Relaxed structures: Fm-3m PbSe(111) on P63/mmc WS2(0001)

4 cells of PbSe(111) on 7 of WS2(0001), with [01-1] along [5-4-10]; the film is strained by −3.6% and −3.6% in the plane and +4.6% along its normal. The learned potential PET-MAD placed the film on the substrate, for up to three pairs of terminations. DFT then relaxed up to 6 Å on each side of the interface, with the rest of the substrate held and the rest of the film rigid, and the same atoms of each slab alone.

The strained slab of Fm-3m PbSe(111) alone (28 Pb and 28 Se atoms), relaxed in r2SCAN+rVV10:
56
Lattice="-1.5837 8.2292 0 -6.3348 -5.4861 0 0 0 38.4" pbc="T T F"
Pb -1.178 1.086 6.65
Pb -5.137 2.457 6.65
Se -5.082 -3.783 7.97
Se -2.706 3.074 7.97
Se -1.937 -1.105 8.149
Se -5.896 0.267 8.149
Pb -3.527 0.705 9.836
Pb -7.487 2.076 9.836
Pb -6.687 -2.017 10.049
Pb -4.312 4.841 10.049
Se -4.304 -1.539 11.737
Se -1.929 5.319 11.737
Se -1.13 1.226 11.852
Se -5.089 2.598 11.852
Pb -5.094 -3.816 13.636
Pb -1.927 -1.073 13.636
Pb -5.886 0.299 13.636
Pb -2.719 3.042 13.636
Se -6.678 -1.987 15.491
Se -3.51 0.756 15.491
Se -7.47 2.127 15.491
Se -4.302 4.87 15.491
Pb -4.302 -1.53 17.346
Pb -1.135 1.213 17.346
Pb -5.094 2.585 17.346
Pb -1.927 5.328 17.346
Se -5.094 -3.816 19.201
Se -1.927 -1.073 19.201
Se -5.886 0.299 19.201
Se -2.719 3.042 19.201
Pb -6.678 -1.987 21.056
Pb -3.51 0.756 21.056
Pb -7.47 2.127 21.056
Pb -4.302 4.87 21.056
Se -4.302 -1.53 22.911
Se -1.135 1.213 22.911
Se -5.094 2.585 22.911
Se -1.927 5.328 22.911
Pb -5.094 -3.816 24.766
Pb -1.927 -1.073 24.766
Pb -5.886 0.299 24.766
Pb -2.719 3.042 24.766
Se -3.518 0.731 26.57
Se -7.478 2.102 26.57
Se -6.665 -1.958 26.679
Se -4.29 4.9 26.679
Pb -4.291 -1.502 28.396
Pb -1.916 5.356 28.396
Pb -1.12 1.26 28.602
Pb -5.08 2.632 28.602
Se -5.097 -3.817 30.306
Se -2.721 3.041 30.306
Se -1.913 -1.04 30.485
Se -5.872 0.332 30.485
Pb -3.462 0.897 31.868
Pb -7.422 2.268 31.868
